Relaxed structures from a DFT study of interstitial H in amorphous In-W oxide (In:W = 14:1)

They can include metastable forms and reference structures, such as a clean host or a free molecule. Learned potentials proposed many of the starting structures, and made any amorphous part.

A periodic cell (HIn56O96W4, charge -1), relaxed in r2SCAN:
157
Lattice="12.7245 0 0 0 12.7245 0 0 0 12.7245" pbc="T T T"
In 11.533 1.743 0.046
O 4.325 6.505 0.009
O 0.852 2.687 0.13
O 7.89 0.095 0.241
In 2.031 0.879 0.393
O 11.01 3.708 0.434
O 4.126 3.801 0.403
In 2.022 6.369 0.44
In 5.686 12.659 0.437
In 8.873 4.356 0.638
O 6.809 5.04 0.579
O 12.649 5.848 0.695
W 6.216 6.952 0.715
O 1.219 10.429 0.837
O 3.682 12.387 0.877
O 11.482 8.388 1.177
In 12.187 11.719 1.204
O 5.568 8.554 1.326
In 0.147 3.968 1.736
O 8.31 10.165 1.736
O 10.986 0.729 1.812
O 8.449 2.631 1.816
O 7.655 7.161 1.786
O 2.15 4.845 1.916
In 10.931 6.506 1.96
O 1.183 0.052 2.145
In 8.416 0.561 2.206
O 2.731 2.316 2.186
W 3.839 3.724 2.167
O 1.793 7.487 2.206
In 0.499 9.015 2.205
O 5.018 5.746 2.33
O 6.289 12.266 2.413
In 2.904 11.424 2.58
O 9.44 5.095 2.66
In 6.417 9.998 2.72
O 5.236 2.815 2.835
O 11.817 10.485 2.948
O 12.286 5.431 3.319
In 9.711 9.974 3.328
O 4.464 10.234 3.376
O 0.034 2.719 3.466
O 10.012 7.772 3.542
In 8.243 6.569 3.669
O 9.495 12.176 3.735
In 1.603 1.393 3.83
In 8.363 3.38 3.751
H 7.052 5.106 3.784
In 1.578 6.112 3.755
O 1.786 10.051 3.812
In 11.168 0.845 3.933
O 3.498 4.637 3.927
In 5.471 0.87 3.959
O 3.402 0.284 4.082
O 7.551 1.331 4.052
W 4.986 6.334 4.06
O 6.158 7.657 4.102
O 3.479 7.261 4.365
O 7.761 10.026 4.414
O 10.307 2.658 4.575
O 0.216 0.043 4.797
In 0.048 10.38 4.921
In 11.949 4.106 4.995
O 0.15 8.015 5.04
In 3.572 9.482 5.059
O 10.669 9.787 5.335
In 7.957 12.178 5.304
In 10.777 7.553 5.532
O 5.369 5.355 5.554
O 5.889 12.204 5.609
O 4.966 2.073 5.72
O 1.218 5.252 5.651
O 8.376 7.085 5.746
O 2.135 2.33 5.752
In 3.788 3.756 5.761
O 8.201 3.834 5.781
O 10.695 0.365 6.247
O 10.898 5.485 6.165
In 3.34 0.632 6.348
In 7.554 8.964 6.3
O 3.228 11.198 6.367
In 9.557 2.293 6.522
O 5.469 9.29 6.466
O 2.773 8.406 6.697
O 8.081 0.894 6.829
In 7.367 5.459 6.784
In 1.013 7.203 6.779
In 12.702 0.601 6.894
O 12.185 2.782 6.898
In 10.506 11.123 6.93
O 8.411 10.829 6.993
O 0.047 10.905 6.955
In 6.373 1.826 7.324
In 5.239 11.259 7.352
In 1.2 3.797 7.556
O 11.153 7.737 7.606
O 3.233 4.218 7.667
O 1.815 0.331 7.811
O 6.342 3.868 7.866
O 5.897 6.611 7.96
In 4.46 8.165 8.011
In 1.964 10.511 7.987
O 4.727 0.64 8.06
O 0.481 5.715 8.236
In 10.821 5.762 8.305
O 7.996 8.525 8.374
O 9.546 2.857 8.48
O 8.65 5.693 8.638
O 1.05 8.539 8.641
O 3.955 10.149 8.781
In 4.758 4.98 8.895
O 10.554 10.607 8.92
O 11.975 0.431 9.066
In 11.8 8.951 9.147
In 8.425 10.336 9.245
O 6.375 10.986 9.162
In 11.345 2.437 9.415
O 3.42 6.729 9.375
O 6.889 1.821 9.526
O 0.878 2.734 9.481
In 7.93 3.83 9.453
In 7.235 7.131 9.705
In 1.257 0.525 9.861
O 11.173 4.444 9.918
In 1.243 6.763 9.9
O 1.477 11.198 9.912
O 5.546 8.582 10.017
In 4.787 1.437 10.086
O 6.378 5.2 10.319
O 4.221 3.495 10.357
O 11.74 7.129 10.442
W 5.118 10.555 10.534
O 8.805 11.948 10.542
O 4.39 12.159 10.582
In 11.043 11.895 10.69
In 8.175 1.186 11.139
O 2.724 1.352 11.147
O 10.394 1.386 11.083
In 2.175 3.374 11.094
O 8.996 9.187 11.133
O 12.078 9.812 11.056
In 4.009 7.722 11.161
O 1.478 5.245 11.344
O 8.144 3.319 11.537
O 3.685 9.798 11.485
O 1.869 7.881 11.634
In 1.448 9.974 11.556
In 11.616 5.298 11.708
In 5.916 3.793 11.906
O 6.902 7.399 11.883
O 0.148 0.132 12.038
O 5.785 1.625 11.978
In 10.691 8.35 11.996
O 6.277 10.794 11.952
In 8.528 10.787 12.475
O 9.96 6.256 12.686
O 10.57 11.302 12.686

A periodic cell (HIn56O96W4, charge -1), relaxed in HSE06:
157
Lattice="12.7245 0 0 0 12.7245 0 0 0 12.7245" pbc="T T T"
In 11.538 1.732 0.048
O 4.351 6.542 0.018
O 0.856 2.675 0.123
O 7.885 0.099 0.254
In 2.023 0.859 0.379
O 11 3.69 0.414
O 4.166 3.793 0.412
In 2.001 6.369 0.419
In 5.674 12.651 0.43
O 6.818 5.036 0.557
O 12.649 5.807 0.65
In 8.867 4.349 0.66
W 6.232 6.952 0.708
O 1.185 10.42 0.807
O 3.68 12.382 0.879
O 11.508 8.355 1.181
In 12.195 11.72 1.21
O 5.623 8.556 1.327
In 0.153 3.96 1.708
O 11.046 0.729 1.817
O 8.47 2.628 1.849
O 7.652 7.125 1.797
O 8.319 10.192 1.759
O 2.167 4.841 1.883
In 10.941 6.497 1.968
O 1.213 0.037 2.143
In 8.349 0.567 2.231
O 2.737 2.322 2.175
W 3.848 3.713 2.157
O 1.753 7.467 2.192
In 0.511 9.029 2.196
O 5.039 5.732 2.334
O 6.267 12.28 2.41
In 2.929 11.444 2.604
O 9.453 5.097 2.669
In 6.425 10.004 2.73
O 5.22 2.808 2.845
O 11.816 10.472 2.949
O 12.309 5.432 3.295
O 0.052 2.747 3.447
In 9.706 9.986 3.356
O 4.471 10.23 3.385
O 10.021 7.777 3.571
In 1.618 6.056 3.705
In 8.261 6.572 3.679
O 9.473 12.206 3.738
In 1.596 1.395 3.815
In 8.381 3.385 3.77
H 7.085 5.096 3.803
O 1.787 10.061 3.81
In 11.152 0.857 3.922
O 3.496 4.628 3.91
In 5.463 0.87 3.985
O 3.403 0.286 4.087
O 7.526 1.341 4.066
W 4.985 6.327 4.05
O 6.149 7.636 4.102
O 3.484 7.25 4.336
O 7.756 10.032 4.427
O 10.32 2.657 4.592
O 0.187 0.077 4.782
In 0.043 10.373 4.924
In 11.968 4.116 4.979
O 0.122 8.081 5.134
In 3.575 9.491 5.065
O 10.661 9.82 5.348
In 7.949 12.176 5.325
O 5.358 5.342 5.533
O 1.241 5.28 5.616
In 10.784 7.584 5.567
O 5.89 12.206 5.631
O 4.953 2.07 5.735
O 2.151 2.316 5.712
In 3.77 3.746 5.744
O 8.228 3.848 5.79
O 8.342 7.089 5.755
O 10.933 5.506 6.146
O 10.694 0.378 6.283
In 7.557 8.97 6.324
In 3.329 0.634 6.354
O 3.218 11.2 6.384
In 9.551 2.291 6.528
O 5.479 9.297 6.481
In 1.081 7.183 6.749
O 2.809 8.393 6.688
O 8.066 0.913 6.819
In 7.344 5.45 6.776
In 12.701 0.627 6.875
O 12.228 2.81 6.861
O 0.058 10.941 6.936
In 10.513 11.141 6.947
O 8.423 10.828 7.001
In 6.355 1.815 7.329
In 5.225 11.256 7.364
In 1.192 3.815 7.585
O 3.22 4.219 7.644
O 10.992 7.729 7.667
O 1.798 0.38 7.801
O 6.332 3.853 7.861
O 5.877 6.591 7.959
In 4.473 8.167 8.017
In 1.952 10.493 7.987
O 4.722 0.637 8.064
O 0.496 5.742 8.213
In 10.775 5.732 8.264
O 7.957 8.532 8.408
O 9.568 2.879 8.474
O 8.618 5.666 8.632
O 1.013 8.532 8.6
O 3.95 10.138 8.778
In 4.74 4.963 8.89
O 10.552 10.599 8.922
O 11.972 0.445 9.084
In 11.772 8.917 9.147
O 6.369 10.962 9.164
In 8.428 10.329 9.267
In 11.334 2.438 9.444
In 7.912 3.809 9.441
O 3.42 6.737 9.364
O 6.895 1.811 9.53
O 0.862 2.745 9.488
In 7.202 7.106 9.694
In 1.25 0.523 9.844
O 11.204 4.466 9.888
In 1.235 6.762 9.895
O 1.49 11.202 9.898
O 5.533 8.572 10.032
In 4.789 1.426 10.09
O 4.216 3.469 10.344
O 6.359 5.18 10.306
O 11.767 7.142 10.495
W 5.114 10.547 10.534
O 8.807 11.951 10.551
O 4.398 12.147 10.565
In 11.041 11.887 10.687
O 12.083 9.817 11.029
In 8.175 1.182 11.148
O 2.707 1.34 11.135
O 10.393 1.39 11.093
In 2.168 3.359 11.088
In 3.993 7.714 11.155
O 9.032 9.22 11.175
O 1.588 5.259 11.321
O 8.14 3.31 11.529
O 3.684 9.794 11.47
In 1.441 9.976 11.537
O 1.868 7.889 11.618
In 11.548 5.304 11.702
In 5.927 3.784 11.896
O 6.926 7.383 11.885
O 6.265 10.805 11.943
O 0.152 0.133 12.045
O 5.784 1.613 11.974
In 10.72 8.376 12.013
In 8.549 10.805 12.499
O 9.949 6.248 12.713
O 10.589 11.312 12.682

A periodic cell (In56O96W4), relaxed in r2SCAN:
156
Lattice="12.7245 0 0 0 12.7245 0 0 0 12.7245" pbc="T T T"
O 4.368 6.542 0.036
In 11.52 1.778 0.072
O 0.843 2.692 0.122
O 7.895 0.088 0.224
O 9.82 6.152 0.16
In 2.02 0.887 0.39
O 4.144 3.812 0.435
In 5.674 12.66 0.406
O 10.981 3.712 0.526
In 2.01 6.396 0.466
O 6.771 5.059 0.591
In 8.799 4.327 0.709
O 12.637 5.851 0.662
W 6.228 6.984 0.699
O 1.238 10.434 0.826
O 3.674 12.386 0.856
O 11.537 8.367 1.206
In 12.201 11.715 1.183
O 5.599 8.593 1.323
In 0.141 3.986 1.721
O 10.935 0.666 1.78
O 8.459 2.57 1.823
O 7.648 7.175 1.814
O 8.332 10.251 1.755
O 2.133 4.854 1.937
In 10.893 6.504 1.967
O 1.182 0.056 2.143
In 8.41 0.486 2.201
O 2.726 2.315 2.172
W 3.793 3.751 2.182
O 1.805 7.486 2.241
In 0.538 9.039 2.222
O 5.039 5.767 2.368
O 6.271 12.275 2.388
In 2.926 11.432 2.57
In 6.427 10.027 2.718
O 5.183 2.882 2.936
O 9.138 5.091 2.871
O 11.839 10.511 2.945
O 12.204 5.418 3.301
In 9.744 10 3.339
O 0.016 2.701 3.44
O 4.47 10.229 3.382
O 10.076 7.801 3.529
In 8.245 6.773 3.709
In 1.612 1.402 3.82
In 8.425 3.27 3.775
In 1.463 6.202 3.838
O 1.798 10.07 3.82
O 9.511 12.166 3.774
In 11.187 0.835 3.901
In 5.471 0.863 3.957
O 3.445 4.716 3.956
O 3.409 0.281 4.073
O 7.554 1.283 4.05
W 4.894 6.353 4.069
O 6.186 7.572 4.113
O 7.789 9.953 4.403
O 3.429 7.303 4.485
O 10.33 2.621 4.601
O 0.221 0.052 4.797
In 0.08 10.479 4.908
In 11.963 4.082 5.004
O 0.22 7.907 5.002
In 3.573 9.527 5.087
O 10.747 9.763 5.338
In 7.98 12.188 5.334
O 5.541 5.251 5.366
In 10.845 7.53 5.513
O 5.915 12.176 5.595
O 4.991 2.042 5.733
O 2.165 2.355 5.704
In 3.842 3.733 5.717
O 8.157 3.822 5.744
O 1.131 5.228 5.681
O 8.387 7.093 5.764
O 10.846 5.454 6.134
O 10.703 0.356 6.264
In 7.549 8.975 6.325
In 3.343 0.652 6.351
O 3.238 11.235 6.395
In 9.584 2.293 6.549
O 5.462 9.296 6.463
In 7.38 5.453 6.785
O 2.724 8.505 6.755
In 12.695 0.629 6.9
O 8.099 0.913 6.854
O 12.2 2.802 6.902
In 0.993 7.223 6.855
In 10.54 11.107 6.925
O 8.443 10.83 6.979
O 0.085 10.917 6.961
In 6.386 1.838 7.341
In 5.253 11.278 7.358
In 1.234 3.818 7.538
O 3.269 4.265 7.599
O 11.254 7.67 7.588
O 1.814 0.443 7.787
O 6.349 3.878 7.87
O 5.89 6.612 7.9
In 4.462 8.173 8.016
In 1.986 10.465 7.993
O 4.743 0.644 8.073
In 10.803 5.682 8.25
O 0.492 5.707 8.29
O 8.026 8.533 8.373
O 9.611 2.979 8.464
O 8.647 5.704 8.63
O 1.044 8.532 8.705
O 3.998 10.161 8.796
In 4.754 4.998 8.888
O 10.569 10.594 8.91
O 11.991 0.47 9.082
In 11.777 8.919 9.154
O 6.414 10.984 9.155
In 8.457 10.349 9.25
O 3.419 6.746 9.354
O 6.92 1.836 9.526
In 11.376 2.489 9.455
O 0.889 2.779 9.487
In 7.927 3.847 9.466
In 7.245 7.146 9.698
In 1.289 0.565 9.825
O 1.631 11.268 9.898
O 11.186 4.51 9.965
In 1.213 6.764 9.972
O 5.564 8.56 10.014
In 4.801 1.446 10.089
O 4.237 3.499 10.349
O 6.372 5.236 10.313
W 5.15 10.551 10.523
O 8.856 11.974 10.548
O 11.735 7.254 10.601
O 4.454 12.169 10.618
In 11.075 11.934 10.681
O 12.216 9.966 10.945
O 10.399 1.419 11.095
In 2.182 3.386 11.111
O 9.034 9.204 11.12
In 8.181 1.207 11.15
O 2.728 1.362 11.154
In 4.008 7.702 11.15
O 1.684 5.297 11.378
O 8.13 3.339 11.548
O 3.739 9.791 11.494
In 1.551 10.032 11.536
O 1.889 7.924 11.662
In 11.429 5.413 11.763
In 5.902 3.818 11.898
O 6.956 7.427 11.892
O 6.311 10.77 11.947
O 5.799 1.642 11.978
O 0.091 0.131 12.061
In 10.841 8.758 12.063
In 8.492 10.785 12.457
O 10.612 11.051 12.674

A periodic cell (HIn56O96W4, charge +1), relaxed in r2SCAN:
157
Lattice="12.7245 0 0 0 12.7245 0 0 0 12.7245" pbc="T T T"
In 11.53 1.793 0.068
O 4.306 6.554 0.121
O 7.867 0.084 0.223
O 0.857 2.744 0.153
In 2.031 0.956 0.403
O 4.072 3.854 0.379
In 5.674 12.678 0.447
O 11.041 3.757 0.452
In 2.038 6.381 0.498
In 8.89 4.359 0.569
O 6.801 5.039 0.567
O 12.653 5.906 0.744
W 6.207 6.904 0.816
O 1.246 10.473 0.861
O 3.66 12.427 0.892
O 11.378 8.421 1.165
In 12.177 11.764 1.165
O 5.526 8.526 1.51
O 8.528 2.591 1.705
O 8.426 10.194 1.692
O 10.938 0.751 1.814
In 0.177 4.003 1.78
In 10.871 6.502 1.934
O 7.634 7.139 1.885
O 2.157 4.908 2.028
O 1.125 0.121 2.136
In 8.53 0.53 2.134
In 0.41 9.024 2.128
O 2.686 2.372 2.217
W 3.863 3.735 2.164
O 1.766 7.572 2.209
O 5.124 5.658 2.417
O 6.245 12.17 2.41
In 2.777 11.465 2.527
O 9.351 5.091 2.596
H 4.303 9.24 2.631
In 6.563 10.025 2.647
O 5.238 2.707 2.686
O 11.841 10.525 2.915
O 4.398 10.023 3.228
O 12.209 5.418 3.333
In 9.769 9.952 3.313
O 12.669 2.686 3.509
O 10.045 7.753 3.537
In 8.395 3.313 3.634
O 9.543 12.19 3.749
In 1.603 1.417 3.838
In 1.404 6.29 3.822
In 8.279 6.542 3.772
O 1.811 10.08 3.833
In 5.469 0.862 3.921
In 11.187 0.914 3.924
O 7.549 1.327 3.926
O 3.634 4.555 3.944
O 3.398 0.235 4.05
W 4.887 6.272 4.16
O 3.456 7.339 4.249
O 6.237 7.422 4.25
O 7.791 10.024 4.374
O 10.198 2.712 4.697
O 0.223 0.048 4.795
O 7.548 4.808 4.785
In 0.073 10.493 4.878
In 11.958 4.129 5.04
O 0.216 7.881 4.973
In 3.503 9.468 5.116
O 10.759 9.765 5.301
In 7.989 12.231 5.26
In 10.798 7.531 5.525
O 5.919 12.192 5.577
O 4.958 2.068 5.696
O 1.213 5.181 5.657
O 2.104 2.27 5.774
In 3.713 3.725 5.81
O 5.041 5.483 5.783
O 8.523 7.24 5.82
O 10.838 5.449 6.221
O 10.76 0.277 6.262
In 3.36 0.613 6.341
In 7.547 9.033 6.289
O 5.445 9.299 6.426
O 3.24 11.186 6.362
O 8.09 1.095 6.64
In 9.841 2.126 6.673
O 2.778 8.322 6.708
In 7.383 5.637 6.752
In 0.957 7.232 6.848
In 0.042 0.548 6.923
O 12.167 2.722 6.91
In 10.543 11.035 6.925
O 0.09 10.893 6.951
O 8.431 10.903 6.959
In 6.361 1.844 7.327
In 5.262 11.26 7.344
O 11.398 7.749 7.549
In 1.184 3.788 7.604
O 6.527 3.93 7.722
O 3.247 4.081 7.763
O 1.866 0.286 7.858
O 4.749 0.629 8.044
O 5.942 6.663 7.988
In 4.46 8.168 8.024
In 1.987 10.561 8.041
O 0.522 5.703 8.279
In 10.865 5.824 8.368
O 7.999 8.575 8.361
O 9.579 2.879 8.51
O 8.692 5.757 8.615
O 1.131 8.573 8.715
In 4.813 4.992 8.843
O 3.971 10.154 8.776
O 10.577 10.589 8.927
O 11.985 0.456 9.081
In 11.872 8.979 9.179
In 8.431 10.372 9.234
O 6.379 11.006 9.162
In 7.963 3.893 9.427
O 3.474 6.71 9.414
O 6.875 1.876 9.484
In 11.372 2.464 9.508
O 0.884 2.745 9.516
In 7.266 7.196 9.746
In 1.27 0.548 9.907
In 1.308 6.772 9.926
O 11.173 4.465 9.955
O 5.565 8.596 10.037
O 1.459 11.221 9.96
In 4.787 1.44 10.079
O 4.277 3.522 10.345
O 6.408 5.237 10.293
O 11.723 7.131 10.388
W 5.125 10.566 10.541
O 8.813 11.992 10.505
O 4.384 12.167 10.582
In 11.053 11.934 10.673
In 8.15 1.217 11.133
O 10.383 1.416 11.113
In 2.227 3.421 11.102
O 8.954 9.179 11.103
O 12.085 9.803 11.107
O 2.754 1.399 11.159
In 4.061 7.712 11.206
O 1.446 5.256 11.383
O 8.132 3.345 11.499
O 3.7 9.797 11.491
In 1.471 9.963 11.575
In 11.692 5.316 11.727
O 1.903 7.877 11.67
In 5.904 3.806 11.88
O 0.158 0.196 12.047
O 5.813 1.627 11.958
O 6.84 7.421 11.983
In 10.652 8.327 11.958
O 6.276 10.797 11.963
In 8.54 10.808 12.422
O 9.964 6.259 12.639
O 10.565 11.377 12.651

A periodic cell (HIn56O96W4, charge +1), relaxed in HSE06:
157
Lattice="12.7245 0 0 0 12.7245 0 0 0 12.7245" pbc="T T T"
In 11.53 1.788 0.06
O 0.848 2.737 0.143
O 4.325 6.595 0.133
O 7.868 0.094 0.23
In 2.026 0.955 0.399
O 11.023 3.744 0.429
O 4.123 3.848 0.407
In 5.667 12.672 0.437
O 6.797 5.05 0.549
In 2.013 6.386 0.495
In 8.878 4.356 0.586
O 12.641 5.875 0.712
W 6.213 6.914 0.809
O 1.232 10.464 0.848
O 3.657 12.43 0.888
O 11.398 8.394 1.174
In 12.187 11.772 1.157
O 5.563 8.54 1.522
O 8.538 2.593 1.732
O 8.444 10.232 1.711
O 10.954 0.753 1.801
In 0.18 3.998 1.757
In 10.876 6.49 1.938
O 7.616 7.11 1.903
O 2.157 4.9 1.988
O 1.143 0.108 2.136
In 8.501 0.534 2.148
In 0.414 9.036 2.127
O 2.677 2.379 2.203
W 3.848 3.743 2.169
O 1.714 7.543 2.222
O 5.105 5.645 2.423
O 6.232 12.175 2.399
In 2.797 11.475 2.532
O 9.355 5.093 2.596
H 4.329 9.244 2.638
O 5.192 2.724 2.749
In 6.578 10.04 2.651
O 11.836 10.529 2.9
O 4.397 10.02 3.24
O 12.215 5.397 3.312
In 9.77 9.96 3.336
O 12.672 2.685 3.488
O 10.046 7.751 3.552
In 8.417 3.306 3.652
In 1.609 1.42 3.823
In 1.384 6.274 3.841
In 8.287 6.537 3.782
O 1.802 10.099 3.837
O 9.541 12.221 3.76
In 5.467 0.855 3.938
In 11.188 0.946 3.889
O 7.535 1.329 3.925
O 3.57 4.575 3.942
O 3.403 0.228 4.045
W 4.864 6.266 4.147
O 6.218 7.388 4.245
O 3.444 7.335 4.267
O 7.796 10.026 4.378
O 10.211 2.697 4.713
O 0.193 0.085 4.784
O 7.628 4.798 4.814
In 0.07 10.583 4.85
In 11.971 4.124 5.031
O 0.215 7.814 5.006
In 3.491 9.471 5.12
O 10.796 9.775 5.296
In 7.997 12.234 5.277
In 10.808 7.533 5.53
O 5.937 12.19 5.593
O 4.952 2.052 5.71
O 2.123 2.241 5.744
O 1.187 5.132 5.651
O 5.075 5.429 5.729
In 3.71 3.704 5.783
O 8.502 7.248 5.827
O 10.849 5.45 6.202
O 10.769 0.265 6.316
In 3.36 0.609 6.35
In 7.55 9.038 6.308
O 5.453 9.3 6.442
O 3.246 11.188 6.369
O 8.086 1.113 6.629
In 9.85 2.104 6.683
In 7.364 5.626 6.746
O 2.78 8.332 6.714
In 0.044 0.567 6.924
O 12.19 2.726 6.905
In 0.964 7.248 6.867
O 0.111 10.916 6.924
In 10.562 11.021 6.933
O 8.457 10.888 6.955
In 6.359 1.84 7.329
In 5.259 11.256 7.347
In 1.18 3.819 7.601
O 11.342 7.733 7.577
O 6.514 3.919 7.726
O 3.241 4.099 7.725
O 1.857 0.295 7.852
O 4.757 0.63 8.047
O 5.911 6.648 7.97
In 4.454 8.173 8.028
In 1.981 10.563 8.041
O 0.54 5.73 8.275
In 10.831 5.795 8.323
O 7.986 8.573 8.392
O 9.6 2.904 8.496
O 8.668 5.733 8.599
O 1.101 8.573 8.706
In 4.791 4.983 8.84
O 3.97 10.151 8.772
O 10.581 10.574 8.926
O 11.994 0.466 9.106
In 11.848 8.948 9.2
O 6.38 10.976 9.156
In 8.439 10.361 9.257
In 7.948 3.876 9.415
O 3.469 6.72 9.415
O 6.886 1.869 9.485
In 11.375 2.473 9.512
O 0.883 2.753 9.501
In 7.222 7.172 9.718
In 1.272 0.545 9.901
O 11.212 4.487 9.923
In 1.299 6.772 9.94
O 5.551 8.584 10.045
O 1.477 11.224 9.957
In 4.796 1.438 10.081
O 4.273 3.506 10.339
O 6.392 5.229 10.278
O 11.743 7.145 10.444
W 5.124 10.564 10.533
O 8.818 12 10.504
O 4.399 12.161 10.56
In 11.049 11.934 10.662
In 8.156 1.219 11.137
O 10.385 1.432 11.106
In 2.211 3.411 11.082
O 8.997 9.223 11.142
O 12.092 9.811 11.099
O 2.741 1.397 11.152
In 4.043 7.713 11.205
O 1.522 5.265 11.379
O 8.123 3.346 11.494
O 3.704 9.799 11.473
In 1.466 9.968 11.567
In 11.633 5.321 11.723
O 1.903 7.887 11.672
In 5.909 3.804 11.873
O 6.269 10.812 11.944
O 5.813 1.62 11.954
O 6.861 7.425 11.995
In 10.67 8.341 11.982
O 0.168 0.203 12.059
In 8.565 10.834 12.44
O 10.584 11.402 12.637
O 9.952 6.26 12.657

A periodic cell (HIn56O96W4, charge +1), relaxed in r2SCAN:
157
Lattice="12.7245 0 0 0 12.7245 0 0 0 12.7245" pbc="T T T"
In 11.527 1.809 0.091
O 4.287 6.507 0.084
O 7.869 0.089 0.229
O 0.874 2.734 0.176
O 3.982 3.861 0.342
In 2.037 0.926 0.424
In 2.095 6.266 0.4
O 11.055 3.783 0.459
In 5.679 12.697 0.455
In 8.882 4.348 0.583
O 6.804 4.995 0.569
O 12.719 5.915 0.753
W 6.204 6.903 0.824
O 1.231 10.454 0.855
O 3.682 12.43 0.902
O 11.459 8.379 1.186
In 12.185 11.775 1.168
O 5.538 8.487 1.472
O 8.563 2.583 1.745
O 8.306 10.185 1.747
O 10.976 0.747 1.815
In 0.197 3.996 1.785
In 10.878 6.488 1.946
O 7.656 7.095 1.859
W 3.909 3.706 2.143
O 2.168 4.969 2.088
O 1.881 7.643 2.106
O 1.179 0.074 2.163
In 8.409 0.533 2.185
O 2.675 2.406 2.247
In 0.388 9.091 2.186
O 5.132 5.633 2.394
H 2.717 8.04 2.405
O 6.279 12.252 2.432
O 5.284 2.645 2.542
O 9.359 5.09 2.622
In 2.891 11.437 2.578
In 6.405 10.033 2.729
O 11.77 10.572 2.923
O 12.223 5.403 3.331
In 9.698 9.978 3.336
O 4.42 10.202 3.373
O 12.661 2.681 3.509
O 10.037 7.768 3.527
In 8.389 3.339 3.661
In 1.59 1.405 3.84
In 1.427 6.193 3.839
In 8.268 6.565 3.768
O 1.738 10.019 3.79
O 9.494 12.224 3.759
In 11.148 0.93 3.913
O 3.735 4.471 3.926
In 5.451 0.887 3.958
O 7.519 1.39 4.001
O 3.39 0.281 4.087
O 3.418 7.271 4.138
W 4.885 6.237 4.155
O 6.211 7.418 4.246
O 7.757 10.046 4.417
O 10.19 2.723 4.726
O 0.19 0.073 4.799
O 7.461 4.848 4.761
O 0.248 7.744 4.909
In 0.058 10.603 4.859
In 11.969 4.1 5.055
In 3.573 9.49 5.091
O 10.782 9.761 5.3
In 7.978 12.238 5.308
In 10.815 7.525 5.504
O 1.301 5.047 5.642
O 4.901 2.123 5.705
O 5.917 12.27 5.651
O 2.036 2.227 5.812
In 3.578 3.75 5.828
O 4.921 5.527 5.815
O 8.537 7.241 5.817
O 10.865 5.448 6.215
O 10.756 0.264 6.275
In 7.571 9.036 6.325
In 3.35 0.619 6.358
O 3.225 11.188 6.37
O 5.481 9.316 6.467
O 2.837 8.273 6.627
O 8.092 1.09 6.694
In 9.842 2.111 6.703
In 7.401 5.643 6.758
In 0.987 7.261 6.829
In 0.036 0.564 6.943
O 12.143 2.72 6.94
O 0.091 10.904 6.947
In 10.553 11.019 6.945
O 8.448 10.902 6.991
In 6.333 1.849 7.3
In 5.252 11.267 7.369
O 11.432 7.758 7.522
In 1.157 3.768 7.66
O 6.536 3.932 7.704
O 3.223 4.039 7.815
O 1.854 0.269 7.887
O 5.961 6.663 7.982
In 4.469 8.165 8.01
O 4.734 0.637 8.055
In 1.99 10.603 8.051
O 0.537 5.72 8.239
In 10.88 5.834 8.367
O 8.043 8.56 8.388
O 9.584 2.87 8.537
O 8.709 5.743 8.608
O 1.16 8.578 8.67
In 4.82 4.98 8.822
O 3.964 10.146 8.781
O 10.586 10.573 8.949
O 11.972 0.446 9.103
In 11.899 8.976 9.171
O 6.387 11.005 9.178
In 8.439 10.361 9.27
In 7.959 3.879 9.423
O 3.488 6.704 9.393
O 6.871 1.875 9.477
In 11.361 2.455 9.545
O 0.873 2.72 9.548
In 7.272 7.183 9.751
In 1.253 0.528 9.938
In 1.328 6.769 9.893
O 11.212 4.471 9.953
O 5.578 8.6 10.023
O 1.453 11.202 9.983
In 4.793 1.432 10.078
O 4.285 3.513 10.344
O 6.41 5.223 10.275
O 11.741 7.13 10.369
W 5.128 10.563 10.55
O 8.815 11.982 10.534
O 4.376 12.157 10.577
In 11.04 11.919 10.702
In 8.146 1.213 11.135
O 10.382 1.403 11.146
In 2.251 3.389 11.111
O 8.956 9.176 11.148
O 12.106 9.777 11.107
O 2.755 1.371 11.177
In 4.092 7.703 11.19
O 1.429 5.218 11.327
O 8.151 3.339 11.497
O 3.709 9.777 11.499
O 1.922 7.839 11.648
In 1.486 9.93 11.589
In 11.714 5.332 11.73
In 5.897 3.809 11.873
O 5.815 1.636 11.955
O 6.819 7.382 11.964
In 10.681 8.35 11.977
O 6.268 10.803 11.973
O 0.149 0.197 12.063
In 8.519 10.793 12.479
O 10.002 6.279 12.657
O 10.569 11.297 12.674
